Relaxed point defects in MgSnO3 (R-3)

Each is one defect in a periodic cell, named by the atoms that it adds and removes. Nearby atoms may have rearranged, and its site needn't be the most stable one. Unless it was free, the lattice is the bulk crystal's, which may come from another functional.

Ag in place of one Mg atom (AgMg37O114Sn38, charge +2, atomic moments summing to 0.9 μB), relaxed in r2SCAN:
190
Lattice="7.8981 10.64 4.7007 13.1636 -1.52 -4.7007 -5.2654 12.16 -4.7007" pbc="T T T"
O 8.721 8.998 -8.191
O 5.942 10.774 -8.217
O 8.927 12.176 -8.191
Ag 7.905 10.641 -7.261
Mg 5.191 12.185 -6.75
Mg 7.912 7.531 -6.729
Mg 10.596 12.189 -6.711
O 9.713 4.732 -5.871
O 6.846 6.054 -5.864
O 12.106 6.065 -5.86
O 4.507 7.474 -5.874
O 9.756 7.468 -5.856
O 1.835 9.283 -5.859
O 7.153 9.284 -5.853
O 12.361 9.282 -5.86
O 4.219 10.629 -5.86
O 1.867 12.02 -5.866
O 7.118 11.975 -5.868
O 12.412 12.021 -5.856
O 4.449 13.844 -5.864
O 9.728 13.829 -5.861
O 6.847 15.161 -5.873
O 12.109 15.166 -5.87
O 9.752 16.564 -5.86
O 9.534 10.678 -5.741
Sn 7.895 4.554 -4.967
Sn 13.166 4.568 -4.978
Sn 0.01 9.111 -4.977
Sn 5.228 9.13 -4.962
Sn 2.624 13.685 -4.968
Sn 7.928 13.718 -4.959
Sn 13.179 13.685 -4.966
Sn 10.511 18.233 -4.98
Sn 10.573 9.078 -4.938
Sn 13.131 19.732 -4.452
Sn 13.127 1.542 -4.447
Sn 5.268 6.081 -4.434
Sn 10.53 6.058 -4.424
Sn -2.592 10.648 -4.445
Sn 13.177 10.645 -4.422
Sn 2.617 10.651 -4.424
Sn 5.26 15.195 -4.434
Sn 10.552 15.207 -4.423
Sn 7.932 10.634 -4.281
O 8.941 0.016 -3.552
O 6.068 7.768 -3.582
O 6.071 10.485 -3.551
O 6.327 13.664 -3.583
O 16.575 16.901 -3.552
O 11.326 1.337 -3.534
O 8.667 3.175 -3.54
O 13.931 3.166 -3.542
O 6.316 4.589 -3.536
O 11.586 4.563 -3.545
O 3.448 5.93 -3.542
O 8.707 5.912 -3.538
O 13.973 5.908 -3.538
O 0.769 7.743 -3.538
O 11.306 7.717 -3.523
O -1.585 9.147 -3.539
O 8.965 9.107 -3.517
O 14.213 9.136 -3.54
O 3.685 9.154 -3.534
O 0.796 10.481 -3.543
O 11.338 10.475 -3.538
O -1.876 12.311 -3.523
O 3.402 12.303 -3.54
O 8.683 12.326 -3.529
O 13.939 12.306 -3.534
O 1.044 13.704 -3.536
O 11.592 13.704 -3.539
O -1.851 15.024 -3.545
O 3.443 15.034 -3.537
O 8.72 15.042 -3.534
O 13.982 15.051 -3.54
O 6.04 16.845 -3.54
O 11.313 16.87 -3.545
O 8.948 18.258 -3.537
O 14.233 18.283 -3.532
O 11.326 19.595 -3.545
Mg 5.266 3.045 -2.674
Mg 10.52 3.04 -2.675
Mg 15.79 3.048 -2.676
Mg -2.617 7.599 -2.674
Mg 2.63 7.601 -2.67
Mg 13.171 7.591 -2.665
Mg 0.011 12.161 -2.664
Mg 5.247 12.166 -2.658
Mg 10.56 12.172 -2.652
Mg 15.796 12.162 -2.675
Mg 2.633 16.715 -2.674
Mg 7.898 16.724 -2.667
Mg 13.165 16.72 -2.675
Mg 10.516 21.272 -2.68
Mg 7.905 7.572 -2.649
Mg 5.277 -0.002 -2.041
Mg 2.631 4.562 -2.026
Mg 7.897 4.555 -2.023
Mg 13.158 4.561 -2.031
Mg 0.009 9.119 -2.028
Mg 5.263 9.118 -2.006
Mg 10.536 9.111 -1.993
Mg 15.784 9.118 -2.034
Mg 2.633 13.682 -2.023
Mg 7.903 13.685 -2.003
Mg 13.167 13.685 -2.022
Mg 18.423 13.691 -2.039
Mg -0.012 18.229 -2.041
Mg 5.267 18.24 -2.024
Mg 10.527 18.236 -2.033
O 4.472 1.674 -1.162
O 6.842 3.022 -1.158
O -0.778 4.424 -1.17
O 4.484 4.412 -1.152
O 9.761 4.415 -1.161
O 1.825 6.238 -1.162
O 7.087 6.242 -1.163
O 12.353 6.235 -1.154
O 17.611 6.231 -1.169
O 4.217 7.575 -1.168
O 14.738 7.577 -1.163
O 1.863 8.977 -1.163
O 7.129 8.983 -1.164
O 12.39 8.976 -1.156
O 17.653 8.975 -1.165
O 4.46 10.803 -1.163
O 9.715 10.803 -1.164
O 14.987 10.801 -1.161
O 1.584 12.138 -1.161
O 6.849 12.132 -1.17
O 12.111 12.14 -1.159
O 17.368 12.156 -1.168
O 4.5 13.544 -1.168
O 9.762 13.541 -1.155
O 15.019 13.542 -1.16
O 1.834 15.365 -1.158
O 7.089 15.359 -1.164
O 12.355 15.37 -1.163
O 4.213 16.711 -1.153
O 9.48 16.7 -1.158
O 1.845 18.092 -1.164
O 7.123 18.099 -1.159
O 6.852 21.258 -1.168
O 1.567 2.999 -1.131
O 9.477 7.574 -1.149
O 4.441 19.942 -1.13
Sn 2.661 1.513 -0.295
Sn 5.263 6.077 -0.273
Sn 10.53 6.074 -0.264
Sn 2.634 10.638 -0.273
Sn 7.897 10.639 -0.258
Sn 13.161 10.638 -0.274
Sn 18.401 10.653 -0.305
Sn 5.267 15.205 -0.274
Sn 10.533 15.203 -0.267
Sn 2.602 19.747 -0.302
Sn 5.266 3.044 0.274
Sn 2.633 7.6 0.27
Sn 7.897 7.597 0.277
Sn 13.158 7.597 0.276
Sn 5.264 12.161 0.271
Sn 10.53 12.163 0.276
Sn 15.78 12.164 0.268
Sn 2.64 16.722 0.272
Sn 7.901 16.718 0.274
O 6.033 4.699 1.164
O 3.682 6.099 1.159
O 8.949 6.102 1.174
O 6.073 7.438 1.162
O 11.334 7.433 1.172
O 3.404 9.26 1.157
O 8.666 9.258 1.173
O 13.93 9.259 1.162
O 6.317 10.665 1.168
O 11.578 10.662 1.163
O 3.441 11.999 1.16
O 8.707 11.998 1.172
O 13.964 11.999 1.162
O 6.036 13.82 1.159
O 11.299 13.823 1.172
O 3.687 15.229 1.163
O 8.953 15.22 1.168
O 6.075 16.56 1.16
Mg 5.259 9.12 2.009
Mg 10.533 9.123 2.011
Mg 7.892 13.682 2.012
Mg 7.895 10.643 2.669
O 6.845 9.116 3.562
O 9.747 10.501 3.566
O 7.086 12.309 3.563

Rh in place of one Sn atom (Mg16O48RhSn15, charge -1), loosely relaxed in r2SCAN:
80
Lattice="-5.2654 -9.12 0 -10.5309 0 0 -5.2654 -3.04 -9.4013" pbc="T T T"
Sn -15.796 -9.119 -9.133
Sn -10.532 -9.12 -9.132
Sn -13.165 -4.557 -9.132
Sn -7.897 -4.561 -9.132
O -14.751 -10.623 -8.244
O -9.483 -10.617 -8.242
O -17.621 -9.274 -8.243
O -12.358 -9.281 -8.242
O -15.018 -7.46 -8.242
O -9.758 -7.456 -8.243
O -12.111 -6.061 -8.244
O -6.844 -6.062 -8.242
O -14.986 -4.72 -8.242
O -9.725 -4.72 -8.243
O -12.391 -2.894 -8.241
O -7.127 -2.902 -8.242
Mg -13.153 -7.601 -7.366
Mg -7.902 -7.591 -7.366
Mg -10.536 -3.047 -7.366
Mg -5.265 -3.039 -7.314
Mg -18.426 -10.621 -6.726
Mg -13.182 -10.646 -6.726
Mg -15.782 -6.091 -6.726
Mg -10.532 -6.079 -6.71
O -16.565 -10.778 -5.866
O -11.351 -10.788 -5.877
O -13.978 -8.957 -5.866
O -8.71 -8.944 -5.872
O -16.846 -7.625 -5.866
O -11.567 -7.645 -5.853
O -13.922 -6.227 -5.872
O -8.657 -6.196 -5.854
O -11.37 -4.401 -5.852
O -6.045 -4.435 -5.876
O -8.961 -3.071 -5.873
O -14.196 -3.017 -5.877
Sn -10.53 -9.183 -4.953
Sn -15.797 -9.121 -4.965
Sn -13.22 -4.528 -4.952
Sn -7.845 -4.528 -4.953
Rh -5.261 -3.039 -4.556
Sn -13.152 -7.592 -4.432
Sn -7.911 -7.594 -4.434
Sn -10.529 -3.053 -4.434
O -12.125 -9.088 -3.523
O -6.853 -9.1 -3.544
O -14.986 -7.755 -3.544
O -9.727 -7.762 -3.534
O -7.13 -5.956 -3.523
O -12.392 -5.934 -3.533
O -9.475 -4.541 -3.534
O -4.214 -4.532 -3.547
O -12.338 -3.195 -3.523
O -7.081 -3.206 -3.548
O -9.754 -1.383 -3.543
O -4.504 -1.381 -3.545
Mg -10.531 -6.08 -2.677
Mg -5.263 -6.039 -2.704
Mg -7.863 -1.545 -2.705
Mg -2.672 -1.538 -2.705
Mg -15.797 -9.119 -2.035
Mg -10.533 -9.134 -2.043
Mg -13.177 -4.551 -2.043
Mg -7.885 -4.553 -2.044
O -13.94 -9.259 -1.158
O -8.674 -9.261 -1.16
O -11.338 -7.442 -1.156
O -6.074 -7.443 -1.157
O -14.213 -6.097 -1.159
O -8.949 -6.097 -1.157
O -11.306 -4.702 -1.158
O -6.043 -4.707 -1.151
O -8.704 -2.882 -1.16
O -3.434 -2.88 -1.151
O -11.58 -1.538 -1.158
O -6.319 -1.533 -1.149
Sn -13.166 -7.6 -0.273
Sn -7.899 -7.601 -0.274
Sn -10.531 -3.038 -0.274
Sn -5.265 -3.04 -0.284

Rh in place of one Sn atom (Mg16O48RhSn15, charge +1, atomic moments summing to 1.9 μB), loosely relaxed in r2SCAN:
80
Lattice="-5.2654 -9.12 0 -10.5309 0 0 -5.2654 -3.04 -9.4013" pbc="T T T"
Sn -15.792 -9.114 -9.12
Sn -10.541 -9.112 -9.124
Sn -7.899 -4.57 -9.134
Sn -13.151 -4.548 -9.136
O -9.722 -4.726 -8.253
O -14.749 -10.628 -8.245
O -9.481 -10.61 -8.239
O -17.624 -9.269 -8.242
O -12.357 -9.293 -8.224
O -15.01 -7.451 -8.237
O -9.761 -7.452 -8.234
O -12.108 -6.05 -8.244
O -6.831 -6.05 -8.229
O -14.978 -4.713 -8.238
O -12.397 -2.888 -8.233
O -7.137 -2.908 -8.243
Mg -13.154 -7.598 -7.374
Mg -7.896 -7.588 -7.376
Mg -10.532 -3.047 -7.373
Mg -5.268 -3.026 -7.412
Mg -18.419 -10.618 -6.747
Mg -13.197 -10.643 -6.736
Mg -15.78 -6.096 -6.743
Mg -10.522 -6.067 -6.739
O -16.575 -10.785 -5.855
O -11.328 -10.803 -5.856
O -13.976 -8.951 -5.854
O -16.854 -7.62 -5.86
O -11.597 -7.597 -5.856
O -8.656 -6.21 -5.851
O -11.34 -4.398 -5.854
O -14.24 -3.06 -5.86
O -8.946 -3.064 -5.856
O -8.726 -8.979 -5.848
O -13.952 -6.207 -5.837
O -6.025 -4.345 -5.839
Sn -15.803 -9.12 -4.966
Sn -10.564 -9.113 -4.997
Sn -13.157 -4.552 -4.965
Sn -7.886 -4.545 -4.947
Rh -5.241 -3.043 -4.56
Sn -13.18 -7.6 -4.416
Sn -7.904 -7.608 -4.427
Sn -10.527 -3.033 -4.424
O -4.346 -4.484 -3.628
O -6.975 -3.212 -3.565
O -4.534 -1.557 -3.635
O -12.093 -9.1 -3.54
O -6.858 -9.113 -3.54
O -15 -7.752 -3.532
O -9.73 -7.816 -3.532
O -12.428 -5.923 -3.516
O -7.135 -5.946 -3.536
O -9.456 -4.516 -3.52
O -12.364 -3.214 -3.533
O -9.749 -1.376 -3.536
Mg -10.523 -6.078 -2.668
Mg -5.3 -6.082 -2.651
Mg -7.871 -1.528 -2.681
Mg -2.612 -1.545 -2.657
Mg -15.792 -9.123 -2.025
Mg -10.56 -9.074 -1.984
Mg -13.115 -4.563 -1.98
Mg -7.889 -4.573 -2.007
O -13.922 -9.255 -1.169
O -8.68 -9.28 -1.186
O -11.353 -7.412 -1.163
O -6.075 -7.444 -1.156
O -14.227 -6.084 -1.176
O -8.946 -6.108 -1.163
O -11.276 -4.693 -1.157
O -6.041 -4.71 -1.153
O -8.683 -2.873 -1.172
O -3.442 -2.893 -1.181
O -11.579 -1.546 -1.16
O -6.302 -1.532 -1.182
Sn -13.174 -7.586 -0.276
Sn -7.9 -7.615 -0.276
Sn -10.508 -3.03 -0.273
Sn -5.267 -3.041 -0.286

Rh in place of one Sn atom (Mg16O48RhSn15, charge +3, atomic moments summing to 1.9 μB), loosely relaxed in r2SCAN:
80
Lattice="-5.2654 -9.12 0 -10.5309 0 0 -5.2654 -3.04 -9.4013" pbc="T T T"
Sn -15.797 -9.119 -9.107
Sn -10.544 -9.114 -9.132
Sn -7.897 -4.577 -9.129
Sn -13.152 -4.55 -9.132
O -9.763 -7.455 -8.253
O -9.724 -4.726 -8.251
O -14.746 -10.635 -8.239
O -9.485 -10.607 -8.242
O -17.632 -9.271 -8.238
O -12.355 -9.304 -8.229
O -15.008 -7.454 -8.237
O -12.108 -6.055 -8.247
O -6.83 -6.052 -8.227
O -14.976 -4.724 -8.242
O -12.409 -2.886 -8.224
O -7.133 -2.91 -8.241
Mg -5.262 -3.042 -7.466
Mg -13.152 -7.612 -7.39
Mg -7.896 -7.586 -7.385
Mg -10.544 -3.044 -7.384
Mg -10.533 -6.077 -6.752
Mg -18.417 -10.612 -6.744
Mg -13.193 -10.644 -6.743
Mg -15.78 -6.103 -6.749
O -16.56 -10.791 -5.857
O -13.968 -8.945 -5.859
O -16.857 -7.621 -5.855
O -11.602 -7.596 -5.859
O -8.683 -6.25 -5.858
O -11.309 -4.393 -5.853
O -11.274 -10.817 -5.84
O -8.723 -8.998 -5.822
O -13.965 -6.183 -5.818
O -6.056 -4.355 -5.84
O -14.262 -3.065 -5.838
O -8.906 -3.057 -5.822
Sn -15.795 -9.122 -4.977
Sn -10.555 -9.09 -4.983
Sn -7.912 -4.601 -4.982
Sn -13.124 -4.547 -4.981
Rh -5.267 -3.04 -4.552
Sn -13.18 -7.592 -4.419
Sn -7.895 -7.619 -4.419
Sn -10.514 -3.021 -4.415
O -12.093 -9.1 -3.552
O -4.353 -4.413 -3.627
O -6.91 -3.145 -3.627
O -4.544 -1.561 -3.618
O -6.846 -9.117 -3.536
O -9.721 -7.815 -3.518
O -15.002 -7.747 -3.538
O -12.438 -5.912 -3.518
O -7.137 -5.921 -3.547
O -9.433 -4.508 -3.52
O -12.366 -3.217 -3.546
O -9.74 -1.366 -3.535
Mg -10.531 -6.079 -2.665
Mg -5.305 -6.092 -2.654
Mg -7.891 -1.478 -2.645
Mg -2.601 -1.545 -2.649
Mg -15.796 -9.12 -2.024
Mg -10.556 -9.065 -1.963
Mg -13.1 -4.566 -1.959
Mg -7.939 -4.612 -1.963
O -13.932 -9.252 -1.161
O -8.677 -9.292 -1.181
O -11.36 -7.409 -1.156
O -6.083 -7.438 -1.163
O -14.237 -6.082 -1.183
O -8.966 -6.135 -1.154
O -11.266 -4.7 -1.156
O -6.058 -4.698 -1.183
O -8.679 -2.872 -1.181
O -3.44 -2.9 -1.177
O -11.58 -1.55 -1.161
O -6.306 -1.524 -1.18
Sn -13.178 -7.585 -0.276
Sn -7.902 -7.625 -0.278
Sn -10.507 -3.035 -0.275
Sn -5.274 -3.037 -0.299

Rh in place of one Sn atom (Mg16O48RhSn15, atomic moments summing to 1 μB), loosely relaxed in r2SCAN:
80
Lattice="-5.2654 -9.12 0 -10.5309 0 0 -5.2654 -3.04 -9.4013" pbc="T T T"
Sn -15.798 -9.121 -9.125
Sn -10.534 -9.115 -9.139
Sn -13.156 -4.556 -9.128
Sn -7.894 -4.565 -9.134
O -14.747 -10.625 -8.24
O -9.487 -10.612 -8.242
O -17.625 -9.271 -8.243
O -12.351 -9.29 -8.233
O -15.013 -7.46 -8.245
O -9.759 -7.455 -8.249
O -12.108 -6.061 -8.242
O -6.837 -6.057 -8.236
O -14.977 -4.725 -8.241
O -9.721 -4.718 -8.241
O -12.403 -2.89 -8.229
O -7.125 -2.904 -8.239
Mg -13.151 -7.604 -7.372
Mg -7.901 -7.59 -7.372
Mg -5.261 -3.054 -7.376
Mg -10.538 -3.043 -7.372
Mg -18.426 -10.611 -6.728
Mg -13.18 -10.645 -6.738
Mg -15.778 -6.096 -6.733
Mg -10.534 -6.081 -6.725
O -16.562 -10.777 -5.862
O -13.968 -8.956 -5.864
O -8.709 -8.946 -5.863
O -16.845 -7.618 -5.86
O -13.923 -6.209 -5.866
O -8.667 -6.211 -5.856
O -11.353 -4.394 -5.851
O -6.053 -4.42 -5.869
O -8.941 -3.06 -5.853
O -11.302 -10.815 -5.848
O -11.568 -7.638 -5.85
O -14.23 -3.007 -5.849
Sn -15.792 -9.117 -4.968
Sn -7.871 -4.555 -4.973
Sn -13.193 -4.529 -4.964
Sn -10.52 -9.145 -4.94
Rh -5.292 -3.032 -4.548
Sn -13.157 -7.587 -4.432
Sn -7.897 -7.597 -4.428
Sn -10.526 -3.037 -4.428
O -4.263 -4.473 -3.588
O -7.001 -3.156 -3.6
O -12.12 -9.082 -3.529
O -6.848 -9.101 -3.542
O -9.716 -7.761 -3.524
O -14.989 -7.745 -3.547
O -12.414 -5.916 -3.531
O -7.133 -5.93 -3.529
O -9.449 -4.519 -3.528
O -12.348 -3.198 -3.533
O -9.743 -1.376 -3.541
O -4.518 -1.398 -3.55
Mg -10.534 -6.075 -2.671
Mg -5.268 -6.043 -2.701
Mg -7.87 -1.509 -2.673
Mg -2.667 -1.535 -2.697
Mg -15.8 -9.116 -2.03
Mg -10.533 -9.126 -2.025
Mg -7.907 -4.583 -2.008
Mg -13.156 -4.542 -2.023
O -13.94 -9.257 -1.155
O -8.672 -9.266 -1.163
O -11.344 -7.435 -1.156
O -6.079 -7.435 -1.163
O -14.219 -6.087 -1.173
O -8.953 -6.108 -1.152
O -11.295 -4.7 -1.161
O -6.047 -4.695 -1.166
O -8.692 -2.881 -1.171
O -3.435 -2.881 -1.156
O -11.575 -1.541 -1.158
O -6.318 -1.529 -1.15
Sn -13.171 -7.593 -0.274
Sn -7.898 -7.608 -0.272
Sn -10.521 -3.038 -0.275
Sn -5.264 -3.036 -0.281

Rh in place of one Sn atom (Mg16O48RhSn15, charge +2, atomic moments summing to 2.8 μB), loosely relaxed in r2SCAN:
80
Lattice="-5.2654 -9.12 0 -10.5309 0 0 -5.2654 -3.04 -9.4013" pbc="T T T"
Sn -15.797 -9.12 -9.109
Sn -10.545 -9.112 -9.131
Sn -13.15 -4.552 -9.131
Sn -7.899 -4.577 -9.131
O -14.75 -10.633 -8.239
O -9.486 -10.606 -8.24
O -17.63 -9.27 -8.239
O -12.354 -9.299 -8.225
O -15.009 -7.456 -8.24
O -9.763 -7.458 -8.248
O -12.111 -6.057 -8.25
O -6.832 -6.051 -8.226
O -14.974 -4.723 -8.239
O -9.721 -4.723 -8.25
O -12.408 -2.891 -8.225
O -7.134 -2.913 -8.239
Mg -5.265 -3.04 -7.463
Mg -13.156 -7.606 -7.385
Mg -7.898 -7.591 -7.385
Mg -10.539 -3.045 -7.385
Mg -18.414 -10.613 -6.751
Mg -15.782 -6.105 -6.752
Mg -10.533 -6.079 -6.758
Mg -13.193 -10.639 -6.749
O -16.563 -10.791 -5.854
O -13.968 -8.95 -5.854
O -16.858 -7.62 -5.854
O -11.601 -7.596 -5.855
O -8.683 -6.248 -5.856
O -11.311 -4.395 -5.854
O -11.276 -10.815 -5.844
O -8.723 -8.995 -5.828
O -13.96 -6.188 -5.828
O -6.055 -4.357 -5.843
O -14.259 -3.064 -5.843
O -8.91 -3.056 -5.827
Sn -15.797 -9.12 -4.974
Sn -10.554 -9.083 -4.985
Sn -13.121 -4.557 -4.984
Sn -7.918 -4.599 -4.986
Rh -5.263 -3.04 -4.559
Sn -13.181 -7.596 -4.42
Sn -7.892 -7.616 -4.419
Sn -10.52 -3.024 -4.418
O -4.342 -4.419 -3.63
O -6.916 -3.148 -3.632
O -4.536 -1.55 -3.628
O -12.089 -9.104 -3.547
O -6.85 -9.116 -3.536
O -9.718 -7.812 -3.519
O -15.001 -7.747 -3.537
O -12.438 -5.915 -3.517
O -7.133 -5.914 -3.546
O -9.434 -4.508 -3.519
O -12.371 -3.217 -3.546
O -9.741 -1.372 -3.535
Mg -10.531 -6.08 -2.662
Mg -5.3 -6.091 -2.647
Mg -7.891 -1.483 -2.646
Mg -2.607 -1.544 -2.648
Mg -15.798 -9.119 -2.021
Mg -10.557 -9.064 -1.961
Mg -13.102 -4.564 -1.958
Mg -7.935 -4.612 -1.958
O -13.932 -9.252 -1.158
O -8.679 -9.288 -1.181
O -11.363 -7.411 -1.156
O -6.086 -7.44 -1.157
O -14.234 -6.08 -1.18
O -8.965 -6.136 -1.156
O -11.266 -4.697 -1.157
O -6.054 -4.694 -1.182
O -8.68 -2.874 -1.181
O -3.441 -2.897 -1.182
O -11.577 -1.549 -1.157
O -6.303 -1.53 -1.183
Sn -13.18 -7.583 -0.271
Sn -7.906 -7.624 -0.27
Sn -10.509 -3.035 -0.271
Sn -5.266 -3.04 -0.286

Pd in place of one Sn atom (Mg16O48PdSn15, charge -2), loosely relaxed in r2SCAN:
80
Lattice="-5.2654 -9.12 0 -10.5309 0 0 -5.2654 -3.04 -9.4013" pbc="T T T"
Sn -15.797 -9.121 -9.135
Sn -10.527 -9.112 -9.133
Sn -7.899 -4.554 -9.117
Sn -13.183 -4.53 -9.075
O -12.266 -2.851 -8.39
O -9.465 -10.603 -8.276
O -17.626 -9.257 -8.262
O -15.033 -4.733 -8.255
O -14.741 -10.615 -8.238
O -12.348 -9.276 -8.228
O -15.032 -7.475 -8.224
O -9.76 -7.448 -8.24
O -6.861 -6.064 -8.229
O -12.115 -6.05 -8.223
O -9.724 -4.723 -8.243
O -7.109 -2.901 -8.225
Mg -13.159 -7.6 -7.354
Mg -7.905 -7.587 -7.36
Mg -10.519 -3.052 -7.358
Mg -5.198 -3.047 -7.253
Mg -18.369 -10.611 -6.784
Mg -13.149 -10.66 -6.701
Mg -15.79 -6.082 -6.71
Mg -10.519 -6.072 -6.691
O -13.92 -3.189 -6.33
O -16.54 -10.772 -5.882
O -11.3 -10.79 -5.867
O -8.7 -8.955 -5.874
O -16.839 -7.634 -5.863
O -13.931 -6.247 -5.869
O -8.632 -6.189 -5.852
O -11.338 -4.412 -5.859
O -8.955 -3.074 -5.884
O -13.962 -8.972 -5.847
O -11.554 -7.65 -5.848
O -6.02 -4.438 -5.822
Sn -15.792 -9.129 -4.958
Sn -13.247 -4.485 -5.018
Sn -10.519 -9.188 -4.937
Sn -7.832 -4.505 -4.907
Pd -5.214 -3.024 -4.467
Sn -13.148 -7.577 -4.431
Sn -7.91 -7.584 -4.437
Sn -10.523 -3.082 -4.436
O -9.58 -4.636 -3.562
O -12.36 -3.17 -3.56
O -12.131 -9.087 -3.514
O -6.857 -9.087 -3.538
O -14.986 -7.755 -3.538
O -9.723 -7.77 -3.535
O -7.129 -5.968 -3.504
O -12.401 -5.922 -3.549
O -4.171 -4.543 -3.522
O -9.802 -1.384 -3.526
O -4.464 -1.35 -3.509
O -7.42 -3.23 -3.43
Mg -10.57 -6.108 -2.688
Mg -5.266 -6.023 -2.707
Mg -7.914 -1.537 -2.665
Mg -2.652 -1.528 -2.691
Mg -13.174 -4.539 -2.083
Mg -15.816 -9.117 -2.031
Mg -10.538 -9.145 -2.031
Mg -7.95 -4.533 -2.023
O -13.965 -9.26 -1.158
O -11.336 -7.414 -1.2
O -6.076 -7.44 -1.151
O -14.217 -6.081 -1.178
O -11.323 -4.693 -1.15
O -11.603 -1.537 -1.159
O -8.679 -9.249 -1.138
O -8.95 -6.098 -1.14
O -6.057 -4.707 -1.14
O -8.729 -2.877 -1.085
O -3.441 -2.876 -1.143
O -6.342 -1.539 -1.149
Sn -13.164 -7.588 -0.319
Sn -7.891 -7.597 -0.251
Sn -10.553 -3.037 -0.256
Sn -5.283 -3.031 -0.285

Pd in place of one Sn atom (Mg16O48PdSn15), loosely relaxed in r2SCAN:
80
Lattice="-5.2654 -9.12 0 -10.5309 0 0 -5.2654 -3.04 -9.4013" pbc="T T T"
Sn -15.796 -9.12 -9.131
Sn -10.537 -9.116 -9.141
Sn -13.157 -4.556 -9.141
Sn -7.898 -4.568 -9.141
O -14.75 -10.628 -8.252
O -17.625 -9.271 -8.251
O -15.013 -7.459 -8.251
O -9.758 -7.456 -8.251
O -12.11 -6.062 -8.252
O -9.724 -4.721 -8.252
O -9.484 -10.612 -8.249
O -12.353 -9.294 -8.236
O -6.835 -6.053 -8.236
O -14.979 -4.721 -8.249
O -12.404 -2.893 -8.235
O -7.129 -2.908 -8.248
Mg -13.151 -7.605 -7.378
Mg -7.9 -7.588 -7.378
Mg -10.54 -3.048 -7.379
Mg -5.264 -3.04 -7.386
Mg -13.194 -10.651 -6.742
Mg -18.424 -10.608 -6.742
Mg -15.771 -6.1 -6.742
Mg -10.531 -6.081 -6.733
O -16.569 -10.78 -5.871
O -11.325 -10.806 -5.872
O -13.973 -8.961 -5.87
O -8.715 -8.949 -5.873
O -16.846 -7.62 -5.869
O -11.569 -7.639 -5.859
O -13.922 -6.221 -5.872
O -8.66 -6.202 -5.859
O -11.361 -4.402 -5.859
O -6.039 -4.403 -5.87
O -8.955 -3.072 -5.873
O -14.225 -3.031 -5.87
Sn -10.529 -9.153 -4.959
Sn -15.797 -9.121 -4.977
Sn -13.19 -4.545 -4.96
Sn -7.871 -4.543 -4.962
Pd -5.263 -3.036 -4.579
Sn -13.159 -7.6 -4.438
Sn -7.9 -7.599 -4.439
Sn -10.532 -3.043 -4.439
O -6.852 -9.106 -3.552
O -14.99 -7.751 -3.552
O -4.255 -4.499 -3.593
O -7.032 -3.187 -3.592
O -9.748 -1.38 -3.551
O -4.508 -1.435 -3.589
O -12.113 -9.092 -3.536
O -9.718 -7.783 -3.533
O -12.414 -5.932 -3.532
O -7.132 -5.944 -3.537
O -9.46 -4.524 -3.534
O -12.347 -3.204 -3.536
Mg -10.531 -6.08 -2.677
Mg -5.272 -6.048 -2.701
Mg -7.865 -1.532 -2.701
Mg -2.657 -1.543 -2.701
Mg -15.796 -9.12 -2.039
Mg -10.544 -9.121 -2.026
Mg -7.89 -4.571 -2.027
Mg -13.158 -4.548 -2.026
O -13.936 -9.258 -1.167
O -8.676 -9.27 -1.177
O -11.342 -7.437 -1.163
O -6.077 -7.442 -1.166
O -14.22 -6.091 -1.177
O -8.951 -6.105 -1.163
O -11.298 -4.701 -1.164
O -6.045 -4.705 -1.164
O -8.695 -2.881 -1.177
O -3.434 -2.885 -1.162
O -11.579 -1.542 -1.167
O -6.315 -1.532 -1.162
Sn -13.17 -7.595 -0.281
Sn -7.899 -7.61 -0.281
Sn -10.523 -3.037 -0.281
Sn -5.265 -3.04 -0.29

Pd in place of one Sn atom (Mg16O48PdSn15, charge +2, atomic moments summing to 1.8 μB), loosely relaxed in r2SCAN:
80
Lattice="-5.2654 -9.12 0 -10.5309 0 0 -5.2654 -3.04 -9.4013" pbc="T T T"
Sn -15.797 -9.117 -9.11
Sn -10.536 -9.119 -9.135
Sn -13.157 -4.553 -9.131
Sn -7.897 -4.57 -9.132
O -14.75 -10.631 -8.242
O -9.484 -10.61 -8.239
O -17.631 -9.272 -8.237
O -12.349 -9.295 -8.233
O -15.011 -7.455 -8.237
O -9.765 -7.462 -8.246
O -12.111 -6.055 -8.248
O -6.835 -6.049 -8.226
O -14.979 -4.726 -8.24
O -9.72 -4.722 -8.247
O -12.405 -2.894 -8.229
O -7.132 -2.908 -8.242
Mg -13.153 -7.609 -7.387
Mg -7.896 -7.587 -7.385
Mg -10.541 -3.044 -7.381
Mg -5.264 -3.043 -7.446
Mg -18.411 -10.614 -6.746
Mg -13.197 -10.641 -6.75
Mg -15.779 -6.109 -6.746
Mg -10.534 -6.075 -6.743
O -16.563 -10.786 -5.855
O -11.292 -10.805 -5.859
O -13.967 -8.947 -5.859
O -16.861 -7.623 -5.854
O -11.598 -7.602 -5.854
O -8.678 -6.242 -5.852
O -6.05 -4.38 -5.852
O -14.245 -3.056 -5.859
O -8.725 -8.996 -5.821
O -13.95 -6.19 -5.831
O -11.326 -4.395 -5.85
O -8.92 -3.056 -5.838
Sn -15.794 -9.121 -4.974
Sn -10.566 -9.095 -4.974
Sn -7.91 -4.58 -4.981
Sn -13.139 -4.543 -4.964
Pd -5.269 -3.042 -4.585
Sn -13.178 -7.597 -4.418
Sn -7.892 -7.606 -4.416
Sn -10.518 -3.028 -4.421
O -4.322 -4.47 -3.614
O -6.964 -3.166 -3.611
O -4.497 -1.508 -3.623
O -12.098 -9.107 -3.537
O -6.849 -9.11 -3.537
O -14.998 -7.753 -3.54
O -9.721 -7.807 -3.522
O -12.431 -5.921 -3.519
O -7.134 -5.913 -3.535
O -9.438 -4.514 -3.52
O -12.355 -3.214 -3.538
O -9.741 -1.373 -3.536
Mg -10.532 -6.078 -2.662
Mg -5.289 -6.085 -2.669
Mg -7.889 -1.499 -2.651
Mg -2.607 -1.545 -2.658
Mg -15.795 -9.119 -2.022
Mg -10.553 -9.068 -1.969
Mg -13.118 -4.561 -1.977
Mg -7.934 -4.601 -1.966
O -13.93 -9.255 -1.157
O -8.677 -9.285 -1.183
O -11.36 -7.413 -1.155
O -6.086 -7.435 -1.162
O -14.232 -6.083 -1.181
O -8.963 -6.13 -1.155
O -11.278 -4.699 -1.155
O -6.052 -4.687 -1.185
O -8.684 -2.875 -1.172
O -3.443 -2.895 -1.18
O -11.578 -1.547 -1.156
O -6.297 -1.531 -1.181
Sn -13.18 -7.586 -0.273
Sn -7.907 -7.621 -0.273
Sn -10.514 -3.037 -0.272
Sn -5.261 -3.036 -0.277
